Relaxed crystal structures

RbInTe2 (R-3m), relaxed in r2SCAN+rVV10:
{"group": "R-3m", "cell": {"a": 4.377, "c": 25.418}, "sites": [["Rb", "3a", 0, 0, 0], ["In", "3b", 0, 0, 0.5], ["Te", "6c", 0, 0, 0.2309]]}
